Relaxed point defects in BaTi4O9 (Pmmn)

Each is one defect in a periodic cell, named by the atoms that it adds and removes. Nearby atoms may have rearranged, and its site needn't be the most stable one. Unless it was free, the lattice is the bulk crystal's, which may come from another functional.

One O vacancy (Ba8O71Ti32, charge +2), loosely relaxed in r2SCAN:
111
Lattice="-7.571 0 6.3237 7.571 0 6.3237 0 14.5706 0" pbc="T T T"
O 0.948 10.929 1.05
Ba 0.93 3.641 1.342
O -0.948 13.136 1.492
O -0.946 8.765 1.612
Ti 0.949 9.211 1.572
Ti 0.945 12.761 1.556
Ti -0.957 0.557 1.924
Ti -1.038 6.736 1.896
O 0.947 0.155 2.187
O 0.946 7.122 2.256
O -0.949 2.209 2.884
O 2.84 2.21 2.88
O -0.955 5.131 2.883
O 2.845 5.132 2.883
O -2.911 9.489 3.444
O -2.834 12.372 3.413
O 0.946 12.376 3.412
O 0.947 9.433 3.623
Ti 0.943 7.636 4.048
O -4.752 7.435 4.124
O -4.734 14.398 4.096
O -0.947 14.418 4.098
O 2.839 14.418 4.096
O -0.947 7.476 4.202
O 2.834 7.473 4.202
Ti -2.873 7.856 4.417
Ti 4.763 7.855 4.411
Ti -2.842 14.029 4.374
Ti 0.947 14.033 4.378
Ti 4.738 14.029 4.373
Ti -4.748 1.849 4.747
Ti -0.955 1.856 4.749
Ti 2.843 1.854 4.747
Ti -4.721 5.379 4.73
O -2.847 1.439 4.786
O 4.737 1.438 4.786
O 0.946 1.453 4.786
Ti -0.982 5.397 4.778
Ti 2.871 5.395 4.781
O -2.85 5.835 4.785
O 0.946 5.814 4.788
O 4.738 5.834 4.784
Ba -0.969 11.015 4.939
Ba 2.863 11.014 4.942
Ba -4.726 11.021 5.058
O -4.738 3.632 5.303
O -0.979 3.641 5.315
O 2.872 3.638 5.315
O -6.626 13.114 5.895
O -2.841 13.164 5.913
O 0.944 13.168 5.912
O 4.732 13.164 5.912
O -2.885 8.66 5.976
O 4.776 8.656 5.972
O -6.625 8.584 6.063
O -4.722 1.397 6.699
O -0.941 1.386 6.694
O 2.835 1.387 6.695
O 6.615 1.393 6.702
O -4.713 5.921 6.684
O -0.907 5.924 6.691
O 2.801 5.921 6.696
O 6.602 5.924 6.683
O 0.946 10.852 7.24
O -2.851 10.935 7.33
O 4.745 10.935 7.327
Ba 0.932 3.594 7.628
Ba -2.823 3.57 7.654
Ba 4.735 3.569 7.656
O -0.868 8.747 7.748
O 2.766 8.746 7.75
Ti 0.944 12.66 7.839
O -4.734 13.136 7.814
O -0.945 13.108 7.815
O 2.833 13.107 7.813
O -4.728 8.766 7.936
Ti -2.815 9.193 7.897
Ti 4.714 9.191 7.893
Ti -2.829 12.726 7.878
Ti 4.72 12.726 7.876
Ti -0.93 0.542 8.239
Ti 2.823 0.539 8.24
Ti -4.722 0.557 8.244
Ti -4.644 6.738 8.218
Ti -0.921 6.745 8.243
Ti 2.815 6.745 8.249
Ti 0.95 9.228 8.155
O 0.946 0.12 8.515
O -2.829 0.155 8.518
O 4.721 0.154 8.519
O -2.805 7.15 8.531
O 4.697 7.152 8.535
O 0.948 7.199 8.59
O -0.93 2.188 9.208
O 2.821 2.188 9.202
O -0.92 5.09 9.19
O 2.811 5.086 9.189
O 0.946 12.34 9.701
O -2.847 12.371 9.737
O -2.766 9.491 9.769
O 0.948 9.546 9.915
O -0.927 7.435 10.444
O -0.942 14.398 10.42
Ti 0.948 13.987 10.675
Ti 0.947 7.754 10.827
O 0.946 1.406 11.123
Ti -0.935 1.849 11.075
Ti -0.964 5.376 11.055
O 0.944 5.825 11.156
Ba -0.951 11.02 11.38
O -0.943 3.632 11.631

One O vacancy (Ba8O71Ti32, charge +1, atomic moments summing to 0.9 μB), loosely relaxed in r2SCAN:
111
Lattice="-7.571 0 6.3237 7.571 0 6.3237 0 14.5706 0" pbc="T T T"
O 0.948 10.936 1.036
Ba 0.949 3.668 1.36
O -0.95 13.132 1.492
O -0.962 8.793 1.645
Ti 0.946 9.196 1.556
Ti 0.944 12.75 1.55
Ti -0.955 0.555 1.923
Ti -1.008 6.749 1.931
O 0.946 0.155 2.184
O 0.946 7.154 2.207
O -0.95 2.212 2.875
O 2.841 2.21 2.873
O -0.954 5.117 2.894
O 2.848 5.121 2.898
O -2.95 9.486 3.435
O -2.84 12.373 3.408
O 0.945 12.378 3.41
O 0.944 9.464 3.645
O -4.758 7.425 4.127
Ti 0.944 7.663 4.059
O -4.735 14.397 4.09
O -0.945 14.421 4.092
O 2.84 14.42 4.091
O -0.988 7.462 4.206
O 2.879 7.464 4.204
Ti -2.87 7.855 4.402
Ti 4.762 7.857 4.391
Ti -2.84 14.027 4.368
Ti 0.948 14.032 4.372
Ti 4.737 14.027 4.367
Ti -4.747 1.849 4.748
Ti -0.955 1.867 4.747
Ti 2.844 1.867 4.746
O -2.847 1.441 4.777
O 4.738 1.442 4.777
O 0.946 1.456 4.78
Ti -4.722 5.382 4.768
Ti -0.979 5.414 4.782
Ti 2.87 5.416 4.787
O -2.854 5.826 4.803
O 0.946 5.807 4.791
O 4.745 5.83 4.801
Ba -0.998 10.982 4.904
Ba 2.89 10.981 4.901
Ba -4.703 11 5.054
O -4.746 3.621 5.319
O -0.98 3.638 5.315
O 2.872 3.639 5.311
O -6.627 13.123 5.893
O -2.841 13.179 5.914
O 0.943 13.17 5.91
O 4.735 13.179 5.913
O -6.624 8.618 6.046
O -2.904 8.674 5.969
O 4.795 8.672 5.962
O -4.72 1.38 6.692
O -0.941 1.381 6.69
O 2.836 1.378 6.688
O 6.614 1.382 6.696
O -4.713 5.914 6.711
O -0.902 5.888 6.715
O 2.792 5.887 6.72
O 6.603 5.912 6.71
O 0.946 10.853 7.236
O -2.824 10.939 7.323
O 4.717 10.938 7.321
Ba 0.949 3.617 7.625
Ba -2.845 3.611 7.667
Ba 4.721 3.609 7.668
O -0.85 8.73 7.716
O 2.743 8.725 7.717
Ti 0.944 12.658 7.833
O -4.733 13.132 7.815
O -0.942 13.11 7.813
O 2.83 13.109 7.811
Ti -2.816 9.175 7.872
Ti 4.71 9.173 7.867
Ti -2.826 12.716 7.868
Ti 4.715 12.717 7.866
O -4.717 8.795 7.971
Ti 0.949 9.22 8.143
Ti -0.932 0.544 8.239
Ti 2.827 0.543 8.239
Ti -4.722 0.554 8.242
Ti -0.923 6.732 8.258
Ti 2.816 6.727 8.266
Ti -4.672 6.751 8.256
O 0.947 0.121 8.513
O -2.829 0.155 8.518
O 4.722 0.155 8.518
O -2.793 7.158 8.518
O 4.687 7.156 8.521
O 0.947 7.187 8.613
O -0.927 2.192 9.202
O 2.818 2.191 9.2
O -0.92 5.08 9.215
O 2.812 5.076 9.22
O 0.945 12.336 9.7
O -2.841 12.373 9.732
O -2.727 9.492 9.759
O 0.948 9.549 9.907
O -0.919 7.428 10.447
O -0.942 14.398 10.415
Ti 0.948 13.986 10.67
Ti 0.949 7.755 10.815
O 0.945 1.406 11.117
Ti -0.936 1.85 11.075
Ti -0.961 5.385 11.087
O 0.945 5.829 11.179
Ba -0.975 10.999 11.376
O -0.935 3.625 11.645

One Ba vacancy (Ba7O72Ti32, charge -2), relaxed in r2SCAN:
111
Lattice="-7.571 0 6.3237 7.571 0 6.3237 0 14.5706 0" pbc="T T T"
O 0.945 10.928 0.989
O -0.94 8.745 1.523
O -0.939 13.111 1.523
Ti 0.949 9.157 1.565
Ti 0.95 12.698 1.565
Ti -0.924 0.575 1.93
Ti -0.925 6.709 1.929
O 0.948 0.13 2.212
O 0.947 7.155 2.213
O -1.028 2.158 2.917
O 2.916 2.161 2.916
O -1.028 5.127 2.916
O 2.915 5.123 2.916
O -2.839 9.508 3.433
O 0.949 9.508 3.435
O -2.836 12.346 3.434
O 0.949 12.347 3.435
O -4.73 7.457 4.106
O -0.939 7.472 4.124
O 2.836 7.471 4.125
O -4.729 14.396 4.106
O -0.939 14.384 4.125
O 2.837 14.385 4.126
Ti -2.83 7.84 4.384
Ti 0.949 7.844 4.388
Ti 4.73 7.838 4.387
Ti -2.83 14.014 4.385
Ti 0.95 14.01 4.388
Ti 4.731 14.016 4.387
O -2.835 1.414 4.798
O 0.948 1.433 4.788
O 4.733 1.417 4.794
Ti -4.733 1.865 4.776
Ti -0.944 1.87 4.767
Ti 2.842 1.87 4.766
Ti -4.731 5.419 4.776
Ti -0.943 5.414 4.767
Ti 2.844 5.412 4.766
O -2.835 5.87 4.797
O 0.948 5.852 4.786
O 4.731 5.867 4.793
Ba -4.713 10.926 4.998
Ba -0.955 10.925 5.007
Ba 2.856 10.924 5.009
O -4.604 3.641 5.237
O -0.938 3.642 5.333
O 2.838 3.642 5.331
O -6.624 8.677 5.934
O -2.84 8.691 5.932
O 0.945 8.695 5.934
O 4.737 8.69 5.933
O -6.623 13.178 5.933
O -2.84 13.164 5.933
O 0.946 13.159 5.934
O 4.738 13.165 5.934
O -4.658 1.339 6.683
O 6.551 1.342 6.681
O -0.939 1.351 6.701
O 2.836 1.352 6.699
O -4.66 5.945 6.683
O -0.939 5.933 6.7
O 2.834 5.932 6.698
O 6.55 5.944 6.68
O -2.844 10.927 7.332
O 0.945 10.926 7.329
O 4.741 10.927 7.33
Ba -3.1 3.643 7.631
Ba 4.99 3.645 7.631
Ba 0.954 3.646 7.677
O -4.735 8.743 7.847
O -0.946 8.751 7.847
O 2.841 8.752 7.844
O -4.734 13.112 7.848
O -0.945 13.102 7.847
O 2.842 13.102 7.844
Ti -2.844 9.151 7.891
Ti 0.949 9.151 7.889
Ti 4.743 9.151 7.89
Ti -2.843 12.703 7.891
Ti 0.95 12.7 7.891
Ti 4.744 12.702 7.891
Ti -0.957 0.549 8.267
Ti 2.851 0.549 8.263
Ti -4.753 0.576 8.257
Ti -4.754 6.708 8.258
Ti -0.958 6.733 8.267
Ti 2.85 6.733 8.262
O -2.842 0.125 8.542
O 0.948 0.132 8.534
O 4.738 0.124 8.54
O -2.842 7.158 8.542
O 0.947 7.15 8.535
O 4.737 7.16 8.539
O -0.935 2.184 9.206
O 2.832 2.182 9.208
O -0.937 5.098 9.206
O 2.833 5.101 9.208
O -2.838 9.507 9.757
O 0.95 9.506 9.761
O -2.838 12.348 9.759
O 0.95 12.349 9.761
O -0.942 7.456 10.432
O -0.942 14.397 10.432
Ti 0.952 7.84 10.704
Ti 0.951 14.017 10.705
O 0.949 1.43 11.119
Ti -0.937 1.866 11.1
Ti -0.935 5.419 11.099
O 0.949 5.851 11.118
Ba -0.957 10.926 11.317
O -1.069 3.642 11.559

One Ti vacancy (Ba8O72Ti31, charge -4), loosely relaxed in r2SCAN:
111
Lattice="-7.571 0 6.3237 7.571 0 6.3237 0 14.5706 0" pbc="T T T"
O 0.95 10.979 0.879
Ba 0.959 3.658 1.355
O -0.971 8.726 1.534
Ti 0.948 12.665 1.548
O -0.952 13.114 1.551
Ti 0.945 9.163 1.661
Ti -0.943 0.552 1.942
Ti -0.901 6.749 1.998
O 0.946 7.131 2.035
O 0.945 0.196 2.223
O -0.97 2.217 2.871
O 2.864 2.217 2.88
O -0.886 5.051 2.897
O 2.785 5.054 2.898
O 0.948 9.774 3.279
O -2.85 9.462 3.415
O -2.853 12.358 3.438
O 0.945 12.421 3.444
O -0.984 7.343 4.095
O 2.884 7.345 4.097
O -4.739 7.426 4.097
O -4.727 14.437 4.114
O -0.945 14.435 4.112
O 2.84 14.436 4.115
Ti -2.81 7.768 4.366
Ti 4.711 7.772 4.367
Ti -2.822 14.007 4.386
Ti 0.948 14.039 4.4
Ti 4.718 14.009 4.392
Ti -0.863 5.52 4.75
Ti 2.767 5.522 4.75
O -2.85 1.432 4.802
O 4.746 1.433 4.806
O 0.947 1.537 4.792
Ti -4.729 1.886 4.758
Ti -0.971 1.931 4.762
Ti 2.864 1.933 4.772
Ti -4.748 5.443 4.805
O -2.876 5.814 4.809
O 4.778 5.818 4.812
Ba -0.884 10.651 4.911
Ba 2.779 10.652 4.914
Ba -4.727 10.85 4.947
O 0.951 5.337 4.977
O -4.748 3.64 5.339
O -1.142 3.634 5.327
O 3.039 3.636 5.333
O -6.627 8.724 5.91
O -2.835 8.668 5.911
O 4.733 8.67 5.912
O 0.945 8.977 5.939
O -2.852 13.207 5.954
O 4.743 13.205 5.956
O -6.623 13.322 5.997
O 0.947 13.253 5.97
O -4.736 1.371 6.707
O -0.932 1.38 6.707
O 2.827 1.377 6.709
O 6.634 1.373 6.707
O -0.986 5.864 6.739
O 2.881 5.869 6.738
O -4.685 5.867 6.756
O 6.584 5.865 6.759
O -2.833 10.924 7.334
O 4.726 10.921 7.335
Ba 0.959 3.726 7.479
O 0.949 10.993 7.452
Ba -2.858 3.739 7.639
Ba 4.73 3.739 7.643
Ti 0.945 9.074 7.66
O -0.975 8.697 7.837
O 2.864 8.695 7.836
O -4.711 8.727 7.852
Ti -2.836 9.126 7.866
Ti 4.725 9.123 7.866
Ti -2.829 12.693 7.881
Ti 0.949 12.709 7.884
Ti 4.725 12.691 7.88
O -4.726 13.116 7.877
O -0.95 13.149 7.874
O 2.844 13.148 7.875
Ti -4.738 0.555 8.27
Ti -0.949 0.575 8.272
Ti 2.836 0.575 8.274
Ti -0.952 6.722 8.288
Ti 2.837 6.721 8.288
Ti -4.777 6.751 8.318
O -2.841 0.154 8.541
O 4.733 0.153 8.538
O -2.836 7.101 8.541
O 0.943 7.122 8.467
O 4.727 7.098 8.54
O 0.945 0.198 8.561
O -0.975 2.233 9.21
O 2.869 2.23 9.213
O -0.904 5.069 9.235
O 2.799 5.069 9.238
O -2.828 9.465 9.738
O 0.949 9.503 9.755
O -2.821 12.361 9.764
O 0.946 12.403 9.814
O -0.935 7.427 10.42
O -0.95 14.439 10.439
Ti 0.949 7.926 10.681
Ti 0.947 14.04 10.722
O 0.947 1.49 11.104
Ti -0.951 1.888 11.08
Ti -0.922 5.445 11.129
O 0.95 5.85 11.187
Ba -0.947 10.849 11.271
O -0.928 3.641 11.665

One Ti vacancy (Ba8O72Ti31, charge -3, atomic moments summing to 0.9 μB), loosely relaxed in r2SCAN:
111
Lattice="-7.571 0 6.3237 7.571 0 6.3237 0 14.5706 0" pbc="T T T"
O 0.945 10.96 0.898
Ba 0.942 3.665 1.359
O -0.979 8.737 1.546
Ti 0.947 12.669 1.518
O -0.956 13.108 1.53
Ti 0.947 9.156 1.697
Ti -0.942 0.547 1.931
Ti -0.903 6.748 2.005
O 0.948 7.132 2.032
O 0.947 0.185 2.209
O -0.965 2.206 2.865
O 2.859 2.206 2.867
O -0.894 5.055 2.901
O 2.793 5.055 2.9
O 0.948 9.751 3.308
O -2.889 9.459 3.415
O -2.877 12.366 3.418
O 0.947 12.43 3.412
O -0.985 7.342 4.11
O 2.882 7.342 4.114
O -4.742 7.418 4.117
O -4.733 14.433 4.095
O -0.948 14.415 4.106
O 2.844 14.412 4.106
Ti -2.802 7.781 4.374
Ti 4.698 7.783 4.375
Ti -2.835 14.017 4.371
Ti 0.948 14.047 4.385
Ti 4.733 14.016 4.371
O -2.853 1.427 4.789
O 4.748 1.426 4.791
O 0.948 1.509 4.789
Ti -4.735 1.885 4.754
Ti -0.973 1.93 4.757
Ti 2.866 1.928 4.761
Ti -4.726 5.436 4.822
Ti -0.868 5.511 4.755
Ti 2.77 5.511 4.754
O -2.875 5.818 4.821
O 4.772 5.819 4.824
Ba -0.924 10.798 4.817
Ba 2.82 10.8 4.815
O 0.95 5.357 4.977
Ba -4.717 10.846 5.008
O -1.139 3.631 5.313
O 3.035 3.629 5.32
O -4.749 3.633 5.353
O -6.626 8.718 5.914
O -2.823 8.669 5.923
O 4.72 8.67 5.924
O -2.849 13.18 5.926
O 0.945 13.167 5.929
O 4.743 13.18 5.926
O 0.949 9.395 5.987
O -6.624 13.279 5.955
O -4.736 1.357 6.694
O -0.934 1.384 6.701
O 2.829 1.381 6.7
O 6.635 1.354 6.692
O -0.977 5.846 6.749
O 2.871 5.847 6.75
O -4.682 5.87 6.765
O 6.582 5.871 6.765
O -2.819 10.918 7.339
O 4.707 10.918 7.341
Ba 0.942 3.718 7.482
O 0.944 10.953 7.5
Ba -2.839 3.727 7.637
Ba 4.744 3.729 7.639
O -0.933 8.662 7.84
O 2.827 8.662 7.839
O -0.947 13.154 7.837
O 2.837 13.151 7.838
O -4.698 8.738 7.866
Ti -2.826 9.12 7.861
Ti 0.948 9.091 7.905
Ti 4.72 9.119 7.861
Ti -2.826 12.692 7.862
Ti 0.944 12.743 7.866
Ti 4.718 12.691 7.861
O -4.722 13.108 7.854
Ti -4.737 0.547 8.258
Ti -0.953 0.578 8.262
Ti 2.844 0.575 8.263
Ti -4.774 6.749 8.328
Ti -0.955 6.696 8.298
Ti 2.847 6.695 8.3
O -2.839 0.155 8.527
O 0.946 0.181 8.528
O 4.731 0.155 8.526
O -2.832 7.101 8.547
O 0.946 7.115 8.505
O 4.725 7.1 8.547
O -0.96 2.229 9.204
O 2.854 2.228 9.203
O -0.908 5.061 9.256
O 2.803 5.059 9.256
O -2.788 9.46 9.737
O -2.798 12.365 9.741
O 0.949 9.505 9.77
O 0.946 12.389 9.779
O -0.934 7.42 10.442
O -0.943 14.433 10.418
Ti 0.947 7.839 10.747
Ti 0.949 14.034 10.692
O 0.948 1.477 11.096
Ti -0.944 1.887 11.078
Ti -0.949 5.436 11.146
O 0.948 5.859 11.213
Ba -0.958 10.847 11.33
O -0.928 3.633 11.675

One interstitial O atom (Ba8O73Ti32, charge -2), loosely relaxed in r2SCAN:
113
Lattice="-7.571 0 6.3237 7.571 0 6.3237 0 14.5706 0" pbc="T T T"
O 0.776 10.92 1
Ba 0.958 3.631 1.372
O -0.94 8.696 1.505
Ti 0.977 9.139 1.507
Ti 0.976 12.698 1.514
O -0.937 13.14 1.512
Ti -0.936 0.541 1.939
Ti -0.938 6.728 1.932
O 0.942 0.18 2.235
O 0.94 7.085 2.228
O -0.963 2.188 2.913
O 2.822 2.234 2.923
O 2.828 5.033 2.915
O -0.969 5.08 2.907
O -2.832 9.496 3.37
O 1.009 9.473 3.39
O -2.833 12.344 3.374
O 1.011 12.366 3.395
O 2.855 7.409 4.085
O -4.713 7.467 4.137
O -0.937 7.472 4.135
O -4.709 14.375 4.139
O -0.936 14.367 4.139
O 2.858 14.43 4.093
Ti 0.968 7.828 4.347
Ti 4.744 7.824 4.312
Ti 4.748 14.017 4.318
Ti -2.825 7.898 4.372
Ti -2.823 13.943 4.378
Ti 0.97 14.013 4.353
O -2.822 1.364 4.841
O 0.947 1.427 4.813
O 4.747 1.465 4.794
Ti -4.7 1.844 4.787
Ti -0.94 1.845 4.789
Ti 2.854 1.872 4.756
Ti -4.706 5.428 4.781
Ti -0.946 5.425 4.783
Ti 2.849 5.393 4.751
O 0.945 5.84 4.803
O 4.743 5.803 4.788
O -2.826 5.906 4.835
Ba -4.736 10.92 4.928
Ba -0.915 10.925 4.864
Ba 2.857 10.923 4.941
O -4.669 3.636 5.264
O -0.979 3.635 5.274
O 2.817 3.634 5.356
O 4.748 8.639 5.894
O -6.661 8.696 5.887
O 1 8.69 5.89
O -2.831 8.857 5.889
O -2.831 12.986 5.896
O -6.654 13.149 5.896
O 1 13.152 5.896
O 4.755 13.203 5.899
O 2.86 1.386 6.716
O 6.632 1.383 6.718
O -4.722 1.475 6.739
O -0.925 1.459 6.739
O -4.726 5.794 6.732
O -0.927 5.817 6.732
O 2.857 5.886 6.709
O 6.628 5.887 6.712
O 1.13 10.92 7.322
O 4.736 10.92 7.272
O -4.006 10.917 7.543
O -1.679 10.919 7.452
Ba -2.817 3.624 7.7
Ba 0.949 3.633 7.696
Ba 4.753 3.629 7.668
O -4.772 8.582 7.768
O -0.885 8.603 7.8
O 2.858 8.695 7.826
Ti 0.935 9.144 7.831
Ti 4.739 9.129 7.809
Ti -2.833 9.437 7.783
Ti -2.835 12.396 7.786
Ti 0.934 12.696 7.836
Ti 4.736 12.708 7.815
O 2.859 13.146 7.827
O -0.885 13.24 7.808
O -4.767 13.255 7.778
Ti -4.698 6.728 8.245
Ti -4.696 0.537 8.251
Ti -0.95 0.539 8.261
Ti 2.856 0.546 8.26
Ti -0.952 6.734 8.255
Ti 2.853 6.726 8.253
O -2.828 7.072 8.54
O 4.746 0.138 8.556
O -2.825 0.217 8.551
O 0.982 0.178 8.558
O 0.979 7.091 8.554
O 4.743 7.13 8.55
O -0.901 2.231 9.249
O 2.885 2.191 9.232
O -0.911 5.039 9.24
O 2.883 5.08 9.226
O -2.832 9.467 9.72
O 0.933 9.475 9.717
O -2.831 12.375 9.72
O 0.939 12.363 9.724
O -0.937 7.409 10.413
O -0.931 14.43 10.419
Ti 0.953 7.831 10.67
Ti 0.96 14.009 10.677
O 0.978 1.429 11.138
Ti -0.923 1.87 11.086
Ti -0.933 5.396 11.079
O 0.972 5.84 11.13
Ba -0.944 10.925 11.231
O -0.908 3.634 11.677

One interstitial O atom (Ba8O73Ti32, charge -1, atomic moments summing to 0.9 μB), relaxed in r2SCAN:
113
Lattice="-7.571 0 6.3237 7.571 0 6.3237 0 14.5706 0" pbc="T T T"
O 0.877 10.921 1.01
Ba 0.965 3.635 1.346
O -0.935 8.708 1.512
Ti 0.977 9.139 1.528
Ti 0.977 12.702 1.529
O -0.934 13.133 1.512
Ti -0.932 0.545 1.931
Ti -0.933 6.725 1.929
O 0.953 0.173 2.214
O 0.952 7.097 2.212
O -0.946 2.198 2.896
O 2.856 2.218 2.902
O -0.948 5.071 2.893
O 2.854 5.051 2.899
O -2.826 9.478 3.403
O 0.985 9.472 3.41
O -2.825 12.36 3.402
O 0.985 12.368 3.41
O -4.717 7.443 4.118
O -0.933 7.441 4.119
O 2.855 7.417 4.099
O -4.714 14.396 4.118
O -0.93 14.397 4.12
O 2.858 14.422 4.1
Ti 4.746 7.827 4.35
Ti 4.75 14.015 4.35
Ti -2.824 7.846 4.386
Ti 0.968 7.823 4.364
Ti -2.821 13.991 4.386
Ti 0.97 14.018 4.364
Ti 2.855 5.399 4.749
O -2.823 1.411 4.808
O 0.959 1.441 4.798
O 4.749 1.442 4.798
Ti -4.713 1.853 4.764
Ti -0.933 1.854 4.766
Ti 2.858 1.868 4.752
Ti -4.717 5.414 4.761
Ti -0.936 5.413 4.764
O 0.957 5.827 4.796
O 4.745 5.827 4.796
O -2.826 5.854 4.808
Ba -4.729 10.92 4.828
Ba -0.924 10.92 4.833
Ba 2.863 10.92 4.968
O -4.705 3.634 5.286
O -0.947 3.634 5.299
O 2.853 3.634 5.332
O -6.631 8.678 5.909
O -2.828 8.725 5.923
O 0.976 8.67 5.912
O 4.746 8.67 5.907
O -2.827 13.115 5.923
O -6.629 13.164 5.909
O 0.977 13.172 5.912
O 4.748 13.171 5.907
O -4.714 1.425 6.713
O -0.933 1.422 6.717
O 2.856 1.38 6.706
O 6.636 1.387 6.711
O -4.717 5.844 6.711
O -0.934 5.849 6.716
O 2.855 5.89 6.703
O 6.634 5.883 6.709
O 1.029 10.92 7.33
O 4.745 10.92 7.324
O -3.83 10.92 7.41
O -1.834 10.921 7.404
Ba -2.833 3.637 7.649
Ba 0.958 3.636 7.668
Ba 4.739 3.636 7.658
O -4.747 8.636 7.832
O -0.912 8.639 7.835
O 2.852 8.712 7.835
Ti 4.741 9.131 7.849
Ti -2.831 9.283 7.839
Ti -2.831 12.557 7.839
Ti 4.742 12.708 7.849
O 2.853 13.128 7.835
O -4.747 13.206 7.832
O -0.911 13.203 7.834
Ti 0.933 9.137 7.851
Ti 0.933 12.701 7.851
Ti -4.703 0.545 8.248
Ti -4.704 6.725 8.245
Ti -0.947 0.545 8.253
Ti 2.852 0.544 8.252
Ti -0.949 6.726 8.252
Ti 2.851 6.726 8.25
O -2.826 0.143 8.53
O 4.745 0.148 8.537
O 0.967 0.169 8.538
O -2.827 7.128 8.529
O 0.966 7.1 8.538
O 4.744 7.121 8.536
O -0.933 2.218 9.227
O 2.864 2.195 9.216
O -0.936 5.051 9.225
O 2.863 5.073 9.213
O -2.831 9.481 9.735
O 0.934 9.473 9.732
O -2.83 12.36 9.735
O 0.935 12.368 9.732
O -0.935 7.419 10.426
O -0.932 14.421 10.426
Ti 0.955 7.825 10.688
Ti 0.959 14.016 10.688
O 0.965 1.438 11.123
Ti -0.932 1.868 11.078
Ti -0.936 5.399 11.076
O 0.962 5.83 11.121
Ba -0.944 10.921 11.292
O -0.928 3.634 11.659

One interstitial Ba atom (Ba9O72Ti32, charge +2), loosely relaxed in r2SCAN:
113
Lattice="-7.571 0 6.3237 7.571 0 6.3237 0 14.5706 0" pbc="T T T"
O 0.993 10.912 0.994
Ba 0.982 3.628 1.375
O -0.937 8.736 1.509
Ti 0.98 9.145 1.535
Ti 0.979 12.677 1.542
O -0.939 13.085 1.513
Ti -0.933 6.779 1.946
Ti -0.938 0.469 1.956
O 0.95 0.105 2.198
O 0.953 7.147 2.194
O -0.908 5.088 2.848
O -0.908 2.164 2.854
O 2.688 5.127 2.945
O 2.679 2.118 2.958
O -2.839 9.466 3.433
O 0.958 9.514 3.409
O 0.953 12.313 3.417
O -2.838 12.357 3.443
O -4.727 7.43 4.075
O -0.947 7.431 4.074
O -4.725 14.4 4.082
O -0.951 14.399 4.081
O 2.835 7.452 4.157
O 2.831 14.37 4.168
Ti -2.836 7.833 4.369
Ti 4.736 7.831 4.383
Ti 0.958 7.898 4.355
Ti 0.952 13.931 4.362
Ti -2.837 13.993 4.374
Ti 4.735 13.994 4.391
Ti -4.776 1.814 4.692
Ti -0.901 1.812 4.687
Ti -4.779 5.45 4.684
Ti -0.899 5.452 4.68
O 4.733 1.439 4.799
O -2.838 1.52 4.77
O -2.837 5.745 4.76
O 4.736 5.809 4.789
O 0.922 1.341 4.88
Ti 2.747 1.743 4.894
Ti 2.752 5.504 4.883
O 0.926 5.913 4.861
Ba -4.718 10.908 4.989
Ba -0.956 10.906 4.985
Ba 2.862 10.91 5.009
O -4.91 3.631 5.129
O -0.769 3.631 5.126
O 2.859 3.625 5.271
O -2.838 8.626 5.934
O -6.6 8.707 5.916
O 0.921 8.702 5.916
O 4.733 8.656 5.941
O -6.596 13.122 5.923
O 0.916 13.123 5.922
O -2.84 13.208 5.942
O 4.731 13.168 5.949
Ba -2.844 3.646 6.59
O 2.842 1.364 6.739
O 6.618 1.367 6.74
O -4.678 1.476 6.717
O -0.996 1.48 6.718
O -4.683 5.789 6.705
O -0.991 5.785 6.706
O 2.842 5.894 6.726
O 6.625 5.893 6.726
O -2.837 10.912 7.328
O 0.897 10.908 7.31
O 4.733 10.91 7.33
Ba 0.928 3.629 7.695
Ba 4.726 3.629 7.725
O -4.716 8.687 7.835
O -0.959 8.685 7.836
O 2.831 8.734 7.831
O -4.717 13.136 7.844
O -0.96 13.136 7.842
O 2.83 13.082 7.837
Ti -2.837 9.136 7.876
Ti 0.914 9.142 7.856
Ti 4.733 9.141 7.867
Ti -2.837 12.683 7.883
Ti 0.915 12.67 7.862
Ti 4.732 12.672 7.873
Ti -4.722 0.569 8.237
Ti -0.949 0.569 8.238
Ti -4.722 6.682 8.231
Ti -0.948 6.679 8.232
Ti 2.824 0.469 8.281
Ti 2.828 6.778 8.271
O 0.942 0.101 8.522
O 4.73 0.123 8.534
O 0.944 7.147 8.518
O 4.733 7.126 8.527
O -2.836 0.19 8.566
O -2.836 7.066 8.555
O 2.797 2.162 9.181
O 2.8 5.089 9.175
O -0.78 2.119 9.28
O -0.788 5.126 9.269
Ba -2.836 3.62 9.662
O -2.838 9.462 9.746
O 0.939 9.514 9.73
O 0.94 12.312 9.739
O -2.838 12.361 9.754
O -0.935 7.452 10.479
O -0.933 14.37 10.493
Ti 0.942 7.901 10.68
Ti 0.947 13.929 10.686
O 0.973 1.34 11.207
Ti -0.85 1.745 11.217
Ti -0.854 5.503 11.207
O 0.971 5.917 11.188
Ba -0.963 10.911 11.334
O -0.963 3.626 11.598
